Relaxed structures from a DFT study of Zr on Ta's site at the stacking fault on (0001) in TaSi2 (P6222)

They can include metastable forms and reference structures, such as a clean host or a free molecule. Learned potentials proposed many of the starting structures, and made any amorphous part.

A guest at one site (Si96Ta47Zr), relaxed in r2SCAN:
144
Lattice="9.5525 0 0 -4.7762 8.2727 0 -1.1941 2.0682 26.3505" pbc="T T T"
Si 1.135 0.655 1.039
Si 5.91 0.655 1.039
Ta -1.194 2.069 1.039
Ta 3.582 2.069 1.039
Si 1.254 3.482 1.039
Si 6.03 3.482 1.039
Si -1.254 4.791 1.039
Si 3.522 4.792 1.039
Ta -3.582 6.205 1.039
Ta 1.194 6.205 1.039
Si -1.134 7.619 1.039
Si 3.642 7.618 1.039
Si 0 1.31 3.223
Si 4.776 1.31 3.223
Si 2.389 2.826 3.223
Si 7.165 2.826 3.223
Ta 0 4.136 3.222
Ta 4.776 4.136 3.222
Si -2.389 5.446 3.223
Si 2.388 5.446 3.223
Si 0 6.963 3.223
Si 4.777 6.963 3.223
Ta -2.388 8.272 3.223
Ta 2.388 8.273 3.222
Si 3.64 0.655 5.408
Si 8.417 0.654 5.408
Ta 1.193 2.069 5.404
Ta 5.969 2.068 5.404
Si -1.253 3.482 5.408
Si 3.523 3.483 5.407
Si 1.252 4.791 5.407
Si 6.028 4.792 5.408
Ta -1.195 6.205 5.404
Ta 3.582 6.205 5.404
Si -3.642 7.62 5.409
Si 1.135 7.619 5.408
Si 1.132 0.66 7.594
Si 5.909 0.659 7.592
Ta -1.194 2.067 7.594
Ta 3.583 2.07 7.593
Si 1.256 3.477 7.591
Si 6.033 3.478 7.59
Si -1.258 4.796 7.59
Si 3.519 4.796 7.591
Ta -3.583 6.206 7.594
Ta 1.192 6.204 7.593
Si -1.135 7.614 7.592
Si 3.643 7.614 7.594
Si 0.003 1.287 9.778
Si 4.776 1.286 9.769
Si 2.383 2.843 9.774
Si 7.163 2.848 9.774
Ta -0.006 4.137 9.777
Ta 4.781 4.135 9.777
Si -2.389 5.424 9.773
Si 2.391 5.428 9.772
Si -0.002 6.986 9.77
Si 4.772 6.985 9.78
Ta -2.389 8.268 9.786
Ta 2.387 8.277 9.785
Ta 1.191 2.07 11.931
Ta 5.976 2.054 11.922
Si 3.591 3.34 11.948
Si 1.185 4.929 11.949
Ta -1.202 6.213 11.922
Ta 3.583 6.198 11.931
Si -1.208 3.346 11.977
Si 5.984 4.923 11.977
Si -3.594 7.477 11.985
Si 1.181 7.484 11.978
Si -1.181 9.058 11.978
Si 3.593 9.064 11.985
Si 2.39 1.311 14.223
Si 7.164 1.358 14.222
Si -0.039 2.764 14.222
Si 4.797 2.766 14.224
Ta -2.387 4.134 14.209
Zr 2.389 4.134 14.201
Si -0.019 5.503 14.223
Si 4.816 5.505 14.221
Si -2.386 6.911 14.223
Si 2.388 6.957 14.224
Ta -4.775 8.271 14.208
Ta 0.001 8.271 14.206
Si -3.604 7.502 16.447
Si 3.606 9.043 16.446
Ta 1.197 2.072 16.496
Ta 5.98 2.059 16.504
Si -1.22 3.375 16.455
Si 3.573 3.371 16.479
Si 1.206 4.901 16.478
Si 5.999 4.898 16.454
Ta -1.2 6.214 16.504
Ta 3.583 6.2 16.497
Si 1.17 7.509 16.454
Si -1.167 9.036 16.454
Si 4.843 6.864 18.647
Ta -2.388 8.272 18.649
Ta 2.388 8.275 18.649
Si -4.842 9.684 18.647
Si 2.455 2.728 18.653
Si 7.233 2.728 18.651
Ta -0.004 4.137 18.655
Ta 4.78 4.137 18.655
Si -2.455 5.546 18.651
Si 2.323 5.546 18.653
Si 0.07 6.865 18.654
Si -0.068 9.682 18.654
Si -0.057 2.719 20.835
Si 4.719 2.72 20.836
Ta -2.388 4.137 20.839
Ta 2.389 4.137 20.84
Si 0.058 5.554 20.836
Si 4.834 5.555 20.835
Si -2.445 6.856 20.833
Si 2.332 6.858 20.834
Ta -4.776 8.274 20.835
Ta 0.001 8.273 20.839
Si -2.33 9.689 20.834
Si 2.446 9.691 20.833
Ta 1.195 2.068 23.024
Ta 5.971 2.068 23.025
Si -1.193 3.379 23.021
Si 3.583 3.379 23.022
Si 1.194 4.895 23.022
Si 5.97 4.895 23.021
Ta -1.195 6.206 23.025
Ta 3.582 6.205 23.024
Si -3.582 7.515 23.02
Si 1.195 7.516 23.022
Si -1.195 9.031 23.022
Si 3.582 9.031 23.02
Si 2.447 2.725 25.206
Si 7.224 2.725 25.206
Ta -0.001 4.137 25.206
Ta 4.775 4.138 25.206
Si -2.448 5.55 25.206
Si 2.329 5.55 25.206
Si 0.059 6.861 25.206
Si 4.835 6.861 25.206
Ta -2.389 8.274 25.206
Ta 2.388 8.274 25.206
Si -4.836 9.686 25.206
Si -0.06 9.686 25.206

A guest at one site (Si96Ta47Zr), relaxed in r2SCAN:
144
Lattice="9.5525 0 0 -4.7762 8.2727 0 -1.1941 2.0682 26.3505" pbc="T T T"
Si 1.135 0.655 1.035
Si 5.91 0.655 1.035
Ta -1.194 2.069 1.036
Ta 3.582 2.069 1.036
Si 1.254 3.482 1.035
Si 6.03 3.482 1.035
Si -1.254 4.792 1.036
Si 3.522 4.792 1.035
Ta -3.582 6.206 1.036
Ta 1.194 6.205 1.036
Si -1.134 7.618 1.036
Si 3.642 7.618 1.035
Si -0.001 1.31 3.22
Si 4.775 1.31 3.221
Si 2.389 2.826 3.22
Si 7.165 2.827 3.221
Ta 0 4.136 3.219
Ta 4.776 4.137 3.22
Si -2.388 5.447 3.222
Si 2.387 5.446 3.221
Si 0 6.962 3.222
Si 4.777 6.963 3.221
Ta -2.389 8.273 3.22
Ta 2.388 8.272 3.219
Si 3.64 0.653 5.406
Si 8.418 0.654 5.404
Ta 1.193 2.069 5.401
Ta 5.969 2.069 5.402
Si -1.254 3.485 5.405
Si 3.522 3.484 5.404
Si 1.253 4.791 5.407
Si 6.028 4.791 5.406
Ta -1.195 6.205 5.405
Ta 3.581 6.205 5.401
Si -3.642 7.619 5.407
Si 1.135 7.619 5.407
Si 1.134 0.66 7.592
Si 5.91 0.659 7.591
Ta 3.588 2.07 7.586
Ta 8.352 2.067 7.586
Si 1.253 3.477 7.593
Si 6.029 3.478 7.591
Si -1.254 4.796 7.597
Si 3.521 4.797 7.591
Ta -3.583 6.205 7.594
Ta 1.194 6.205 7.594
Si -1.136 7.614 7.598
Si 3.643 7.612 7.591
Si -0.012 1.299 9.755
Si 4.78 1.286 9.773
Si 2.398 2.837 9.756
Si 7.158 2.849 9.774
Ta -0.004 4.136 9.791
Ta 4.781 4.143 9.786
Si -2.389 5.422 9.779
Si 2.388 5.425 9.776
Si -0.001 6.986 9.78
Si 4.775 6.983 9.778
Ta -2.385 8.273 9.791
Ta 2.382 8.266 9.786
Ta 5.969 2.066 11.933
Ta -1.195 6.202 11.938
Ta 3.581 6.203 11.931
Zr 1.193 2.067 11.963
Si -1.236 3.348 11.991
Si 3.601 3.349 11.993
Si 5.983 4.921 11.988
Si 1.205 4.953 11.992
Si -3.593 7.453 11.992
Si 1.182 7.485 11.988
Si -1.152 9.058 11.991
Si 3.563 9.058 11.993
Si 7.159 1.355 14.231
Si 4.782 2.778 14.232
Ta 2.395 4.142 14.214
Ta 7.157 4.141 14.223
Si -0.003 5.49 14.229
Si 4.783 5.484 14.222
Si -2.384 6.915 14.23
Si 2.382 6.922 14.222
Ta 0.009 8.265 14.223
Ta 4.771 8.264 14.215
Si 2.427 1.33 14.263
Si -0.038 2.803 14.264
Si 3.561 3.368 16.448
Si 1.217 4.902 16.446
Si -3.603 7.507 16.447
Si 3.605 9.041 16.447
Ta 1.195 2.067 16.506
Ta 5.972 2.068 16.506
Si -1.222 3.371 16.454
Si 5.993 4.905 16.452
Ta -1.193 6.204 16.502
Ta 3.583 6.204 16.489
Si 1.173 7.503 16.452
Si -1.165 9.037 16.453
Si 2.461 2.728 18.647
Ta 0.002 4.136 18.641
Ta 4.778 4.136 18.645
Si -2.458 5.546 18.647
Si 2.322 5.546 18.644
Si 0.071 6.863 18.648
Si 4.844 6.863 18.644
Ta -2.39 8.273 18.641
Ta 2.386 8.274 18.645
Si -4.849 9.682 18.647
Si 7.234 2.727 18.652
Si -0.068 9.683 18.652
Si -0.055 2.721 20.828
Si 4.72 2.721 20.83
Ta -2.388 4.138 20.835
Ta 2.388 4.137 20.833
Si 0.057 5.552 20.829
Si 4.833 5.554 20.828
Si -2.444 6.858 20.828
Si 2.333 6.856 20.828
Ta -4.775 8.273 20.833
Ta 0.001 8.273 20.834
Si -2.331 9.688 20.828
Si 2.446 9.688 20.83
Ta 1.194 2.069 23.019
Ta 5.971 2.069 23.021
Si -1.193 3.378 23.017
Si 3.582 3.378 23.017
Si 1.194 4.895 23.017
Si 5.97 4.896 23.017
Ta -1.194 6.205 23.02
Ta 3.582 6.205 23.02
Si -3.582 7.515 23.017
Si 1.195 7.514 23.017
Si -1.194 9.032 23.017
Si 3.583 9.032 23.017
Si 2.447 2.724 25.202
Si 7.224 2.725 25.202
Ta -0.001 4.138 25.202
Ta 4.775 4.138 25.202
Si 2.328 5.55 25.202
Si -2.447 5.55 25.202
Si 0.059 6.861 25.202
Si 4.836 6.861 25.202
Ta -2.389 8.274 25.203
Ta 2.387 8.274 25.202
Si -4.836 9.687 25.202
Si -0.06 9.686 25.202

A guest at one site (Si96Ta47Zr), relaxed in r2SCAN:
144
Lattice="9.5525 0 0 -4.7762 8.2727 0 -1.1941 2.0682 26.3505" pbc="T T T"
Si 1.135 0.655 1.034
Si 5.911 0.656 1.033
Ta -1.193 2.069 1.033
Ta 3.582 2.069 1.033
Si 1.254 3.482 1.033
Si 6.03 3.482 1.032
Si -1.254 4.792 1.033
Si 3.522 4.792 1.032
Ta -3.582 6.205 1.033
Ta 1.194 6.206 1.033
Si -1.135 7.619 1.034
Si 3.642 7.618 1.033
Si -0.002 1.309 3.219
Si 4.774 1.309 3.217
Si 2.388 2.826 3.219
Si 7.165 2.827 3.217
Ta 0 4.136 3.216
Ta 4.776 4.136 3.215
Si -2.389 5.447 3.219
Si 2.387 5.445 3.217
Si 0.001 6.964 3.219
Si 4.778 6.963 3.218
Ta -2.388 8.273 3.219
Ta 2.388 8.273 3.217
Si 3.64 0.655 5.407
Si 8.416 0.654 5.406
Ta 1.191 2.068 5.4
Ta 5.972 2.066 5.394
Si -1.253 3.483 5.402
Si 3.524 3.48 5.403
Si 1.251 4.791 5.402
Si 6.028 4.794 5.403
Ta -1.193 6.206 5.4
Ta 3.579 6.208 5.394
Si -3.641 7.619 5.407
Si 1.135 7.62 5.406
Si 1.133 0.659 7.598
Si 5.913 0.661 7.592
Ta -1.186 2.065 7.588
Ta 3.581 2.069 7.594
Si 1.246 3.475 7.592
Si 6.037 3.469 7.571
Si -1.247 4.797 7.591
Si 3.514 4.805 7.571
Ta -3.582 6.205 7.594
Ta 1.184 6.209 7.588
Si -1.135 7.614 7.598
Si 3.638 7.612 7.593
Si -0.002 1.289 9.781
Si 4.777 1.267 9.783
Si 2.357 2.84 9.78
Si 7.189 2.842 9.782
Ta -0.001 4.136 9.798
Zr 4.775 4.136 9.802
Si -2.36 5.432 9.779
Si 2.362 5.429 9.781
Si 0 6.982 9.782
Si 4.774 7.005 9.784
Ta -2.389 8.272 9.802
Ta 2.387 8.273 9.795
Ta 1.187 2.061 11.948
Ta 5.975 2.066 11.945
Ta -1.189 6.207 11.948
Ta 3.576 6.202 11.945
Si -1.199 3.343 11.999
Si 3.555 3.347 12.03
Si 1.2 4.926 11.999
Si 5.997 4.921 12.03
Si -3.592 7.48 11.995
Si 1.184 7.478 11.991
Si -1.184 9.062 11.995
Si 3.593 9.064 11.991
Si 2.391 1.348 14.235
Si 7.169 1.346 14.227
Si -0.002 2.781 14.232
Si 4.776 2.781 14.231
Ta -2.382 4.134 14.225
Ta 2.384 4.134 14.226
Si 0.004 5.487 14.231
Si 4.778 5.488 14.231
Si -2.39 6.92 14.235
Si 2.386 6.923 14.227
Ta -4.773 8.273 14.217
Ta -0.002 8.268 14.218
Si 5.994 4.905 16.45
Si 1.172 7.505 16.448
Si -1.169 9.039 16.449
Si 3.607 9.04 16.448
Ta 1.196 2.066 16.5
Ta 5.973 2.067 16.497
Si -1.216 3.368 16.452
Si 3.56 3.367 16.451
Si 1.218 4.904 16.451
Ta -1.193 6.207 16.5
Ta 3.583 6.205 16.497
Si -3.605 7.506 16.45
Si 2.458 2.728 18.646
Si 7.234 2.728 18.646
Ta 0 4.137 18.643
Ta 4.776 4.137 18.642
Si -2.457 5.546 18.646
Si 2.32 5.546 18.646
Si 0.071 6.864 18.646
Si 4.846 6.864 18.646
Ta -2.388 8.273 18.643
Ta 2.388 8.273 18.642
Si -4.846 9.683 18.646
Si -0.068 9.683 18.646
Si -0.056 2.721 20.828
Si 4.72 2.721 20.827
Ta -2.388 4.137 20.832
Ta 2.389 4.137 20.831
Si 0.057 5.553 20.828
Si 4.833 5.553 20.828
Si -2.444 6.857 20.828
Si 2.332 6.858 20.827
Ta -4.776 8.273 20.832
Ta 0.001 8.274 20.832
Si -2.331 9.689 20.828
Si 2.445 9.689 20.827
Ta 1.194 2.069 23.018
Ta 5.97 2.069 23.018
Si -1.194 3.379 23.015
Si 3.583 3.378 23.015
Si 1.194 4.895 23.015
Si 5.97 4.896 23.015
Ta -1.194 6.205 23.018
Ta 3.582 6.205 23.018
Si -3.582 7.515 23.015
Si 1.195 7.515 23.015
Si -1.194 9.032 23.015
Si 3.582 9.032 23.015
Si 2.447 2.725 25.2
Si 7.223 2.725 25.2
Ta -0.001 4.138 25.2
Ta 4.775 4.138 25.2
Si -2.448 5.55 25.2
Si 2.329 5.55 25.2
Si 0.059 6.861 25.2
Si 4.835 6.861 25.2
Ta -2.389 8.274 25.2
Ta 2.387 8.274 25.2
Si -4.836 9.687 25.2
Si -0.059 9.687 25.2

A guest at one site (Si96Ta47Zr), relaxed in r2SCAN:
144
Lattice="9.5525 0 0 -4.7762 8.2727 0 -1.1941 2.0682 26.3505" pbc="T T T"
Si 1.112 0.643 1.039
Si 5.929 0.638 1.039
Ta -1.194 2.069 1.041
Zr 3.582 2.069 1.039
Si 1.235 3.5 1.039
Si 6.052 3.495 1.038
Si -1.253 4.792 1.039
Si 3.517 4.817 1.038
Ta -3.582 6.206 1.037
Ta 1.194 6.206 1.039
Si -1.129 7.594 1.038
Si 3.641 7.618 1.039
Si -0.002 1.314 3.235
Si 7.166 2.822 3.235
Ta -0.008 4.143 3.237
Ta 4.776 4.136 3.233
Si -2.389 5.446 3.229
Si 2.385 5.455 3.235
Si 0.002 6.954 3.235
Si 4.777 6.963 3.229
Ta -2.388 8.272 3.233
Ta 2.395 8.265 3.237
Si 4.789 1.308 3.262
Si 2.375 2.827 3.262
Si 3.637 0.654 5.425
Si 8.417 0.656 5.421
Ta 1.188 2.069 5.427
Ta 5.974 2.068 5.427
Si -1.254 3.481 5.422
Si 3.525 3.483 5.425
Si 1.251 4.792 5.424
Si 6.028 4.792 5.419
Ta -1.194 6.202 5.419
Ta 3.58 6.207 5.419
Si -3.641 7.618 5.419
Si 1.135 7.617 5.424
Si 1.133 0.657 7.609
Si 5.908 0.658 7.61
Ta -1.194 2.068 7.611
Ta 3.582 2.068 7.612
Si 1.254 3.478 7.61
Si 6.03 3.479 7.609
Si -1.256 4.794 7.607
Si 3.521 4.796 7.608
Ta -3.583 6.205 7.608
Ta 1.193 6.205 7.612
Si -1.134 7.613 7.608
Si 3.642 7.615 7.607
Si 0 1.286 9.789
Si 4.776 1.286 9.79
Si 2.386 2.849 9.791
Si 7.162 2.849 9.79
Ta -0.001 4.137 9.804
Ta 4.775 4.136 9.803
Si -2.389 5.423 9.788
Si 2.388 5.423 9.789
Si -0.002 6.985 9.79
Si 4.775 6.985 9.789
Ta -2.388 8.272 9.804
Ta 2.388 8.271 9.804
Ta 1.193 2.066 11.94
Ta 5.969 2.066 11.94
Ta -1.195 6.202 11.94
Ta 3.581 6.202 11.939
Si -1.205 3.341 11.991
Si 3.571 3.341 11.992
Si 1.205 4.928 11.992
Si 5.981 4.928 11.991
Si -3.593 7.477 11.991
Si 1.183 7.477 11.992
Si -1.183 9.065 11.992
Si 3.593 9.065 11.991
Si 2.392 1.351 14.223
Si 7.168 1.351 14.222
Si -0.003 2.783 14.223
Si 4.774 2.782 14.223
Ta -2.388 4.135 14.206
Ta 2.389 4.135 14.206
Si 0.004 5.487 14.222
Si 4.78 5.487 14.222
Si -2.391 6.919 14.223
Si 2.386 6.919 14.223
Ta -4.775 8.271 14.206
Ta 0.001 8.271 14.206
Si -1.217 3.369 16.44
Si 3.559 3.37 16.44
Si 1.219 4.903 16.439
Si 5.995 4.903 16.439
Si -3.605 7.506 16.44
Si 1.171 7.506 16.44
Si -1.169 9.04 16.439
Si 3.607 9.04 16.439
Ta 1.196 2.068 16.487
Ta 5.972 2.068 16.487
Ta -1.193 6.204 16.487
Ta 3.584 6.204 16.486
Si 2.458 2.727 18.635
Si 7.234 2.727 18.636
Ta 0 4.137 18.632
Ta 4.776 4.137 18.631
Si -2.456 5.547 18.636
Si 2.32 5.548 18.635
Si 0.069 6.863 18.635
Si 4.846 6.863 18.636
Ta -2.388 8.273 18.631
Ta 2.387 8.274 18.631
Si -4.844 9.684 18.636
Si -0.068 9.684 18.635
Si -0.058 2.722 20.816
Si 4.721 2.721 20.818
Ta -2.387 4.137 20.824
Ta 2.389 4.137 20.819
Si 0.057 5.553 20.818
Si 4.836 5.552 20.816
Si -2.445 6.858 20.818
Si 2.331 6.858 20.815
Ta -4.775 8.274 20.821
Ta 0.001 8.273 20.82
Si -2.33 9.689 20.815
Si 2.447 9.689 20.818
Ta 1.192 2.065 23.002
Ta 5.972 2.067 23.009
Si -1.194 3.379 23.01
Si 3.585 3.381 23.004
Si 1.192 4.894 23.004
Si 5.971 4.895 23.01
Ta -1.195 6.207 23.009
Ta 3.584 6.209 23.002
Si -3.582 7.515 23.007
Si 1.194 7.516 23.005
Si -1.193 9.031 23.005
Si 3.583 9.031 23.008
Si 2.442 2.713 25.167
Si 7.223 2.725 25.2
Ta -0.001 4.138 25.195
Ta 4.776 4.137 25.195
Si -2.447 5.55 25.2
Si 2.334 5.563 25.168
Si 0.053 6.867 25.194
Si 4.833 6.865 25.194
Ta -2.387 8.264 25.191
Ta 2.385 8.284 25.191
Si -4.833 9.683 25.194
Si -0.053 9.68 25.194

A guest at one site (Si96Ta47Zr), relaxed in r2SCAN:
144
Lattice="9.5525 0 0 -4.7762 8.2727 0 -1.1941 2.0682 26.3505" pbc="T T T"
Si 1.134 0.655 1.041
Ta -1.194 2.069 1.046
Ta 3.583 2.069 1.046
Si 1.254 3.482 1.041
Si -1.247 4.798 1.047
Si 3.525 4.795 1.048
Si -1.141 7.613 1.047
Si 3.639 7.615 1.048
Si 5.916 0.643 1.074
Si 6.025 3.494 1.074
Ta -3.58 6.215 1.051
Ta 1.192 6.196 1.05
Si 0 1.31 3.231
Si 4.773 1.312 3.237
Si 2.388 2.826 3.231
Si 7.167 2.824 3.237
Ta 0.001 4.138 3.235
Ta 4.774 4.14 3.242
Si -2.388 5.447 3.236
Si 2.388 5.446 3.234
Si 0 6.961 3.236
Si 4.776 6.962 3.234
Ta -2.39 8.27 3.235
Ta 2.39 8.268 3.242
Si 3.64 0.654 5.421
Si 8.418 0.655 5.422
Ta 1.193 2.068 5.415
Ta 5.969 2.068 5.419
Si -1.253 3.482 5.421
Si 3.521 3.481 5.422
Si 1.254 4.791 5.42
Si 6.03 4.791 5.423
Ta -1.195 6.205 5.419
Ta 3.581 6.205 5.418
Si -3.643 7.618 5.421
Si 1.133 7.618 5.423
Si 1.133 0.659 7.605
Si 5.909 0.659 7.606
Ta -1.194 2.069 7.608
Ta 3.582 2.068 7.608
Si 1.254 3.477 7.605
Si 6.03 3.477 7.606
Si -1.254 4.795 7.606
Si 3.522 4.795 7.605
Ta -3.582 6.205 7.608
Ta 1.193 6.204 7.608
Si -1.135 7.614 7.606
Si 3.641 7.613 7.606
Si 0 1.286 9.786
Si 4.776 1.286 9.787
Si 2.386 2.85 9.788
Si 7.163 2.849 9.788
Ta -0.001 4.136 9.801
Ta 4.776 4.136 9.801
Si -2.388 5.422 9.787
Si 2.388 5.422 9.786
Si -0.002 6.986 9.788
Si 4.774 6.985 9.788
Ta -2.389 8.272 9.801
Ta 2.388 8.272 9.801
Ta 1.193 2.066 11.937
Ta 5.969 2.066 11.937
Ta -1.195 6.202 11.937
Ta 3.581 6.202 11.937
Si -1.205 3.341 11.989
Si 3.571 3.341 11.989
Si 1.205 4.929 11.989
Si 5.981 4.928 11.989
Si -3.593 7.477 11.989
Si 1.183 7.477 11.989
Si -1.183 9.065 11.989
Si 3.593 9.065 11.989
Si 2.392 1.351 14.22
Si 7.168 1.351 14.22
Si -0.003 2.783 14.221
Si 4.774 2.782 14.22
Ta -2.387 4.135 14.204
Ta 2.389 4.135 14.204
Si 0.004 5.487 14.22
Si 4.78 5.487 14.22
Si -2.391 6.919 14.22
Si 2.386 6.919 14.22
Ta -4.775 8.271 14.203
Ta 0.001 8.271 14.204
Si -1.217 3.37 16.438
Si 3.559 3.369 16.437
Si 1.219 4.903 16.437
Si 5.996 4.904 16.436
Si -3.606 7.507 16.437
Si 1.171 7.506 16.438
Si -1.168 9.039 16.437
Si 3.607 9.039 16.438
Ta 1.195 2.068 16.484
Ta 5.972 2.068 16.484
Ta -1.192 6.205 16.484
Ta 3.584 6.205 16.484
Si 2.458 2.726 18.631
Si 7.234 2.725 18.632
Ta 0 4.137 18.63
Ta 4.776 4.137 18.628
Si -2.457 5.549 18.631
Si 2.32 5.549 18.632
Si 0.07 6.862 18.634
Si 4.846 6.864 18.633
Ta -2.389 8.273 18.628
Ta 2.388 8.274 18.632
Si -4.845 9.685 18.634
Si -0.068 9.682 18.633
Si -0.056 2.722 20.817
Si 4.723 2.721 20.814
Ta -2.383 4.138 20.812
Ta 2.384 4.137 20.812
Si 0.057 5.552 20.817
Si 4.831 5.554 20.814
Si -2.443 6.859 20.815
Si 2.333 6.858 20.82
Ta -4.775 8.276 20.819
Ta 0 8.271 20.82
Si -2.331 9.688 20.815
Si 2.445 9.689 20.82
Ta 1.187 2.063 23.007
Ta 5.971 2.069 23.011
Si -1.192 3.383 23.006
Si 3.57 3.377 22.979
Si 1.193 4.891 23.006
Si 5.983 4.897 22.979
Ta -1.187 6.211 23.007
Ta 3.582 6.205 23.011
Si -3.579 7.524 23.006
Si 1.195 7.515 23.012
Si -1.196 9.023 23.006
Si 3.582 9.031 23.012
Si 2.428 2.707 25.203
Si 7.245 2.712 25.203
Ta -0.001 4.138 25.2
Zr 4.775 4.138 25.203
Si -2.429 5.568 25.203
Si 2.307 5.563 25.203
Si 0.059 6.862 25.203
Si 4.841 6.886 25.203
Ta -2.389 8.274 25.203
Ta 2.388 8.274 25.205
Si -4.835 9.686 25.203
Si -0.065 9.661 25.203
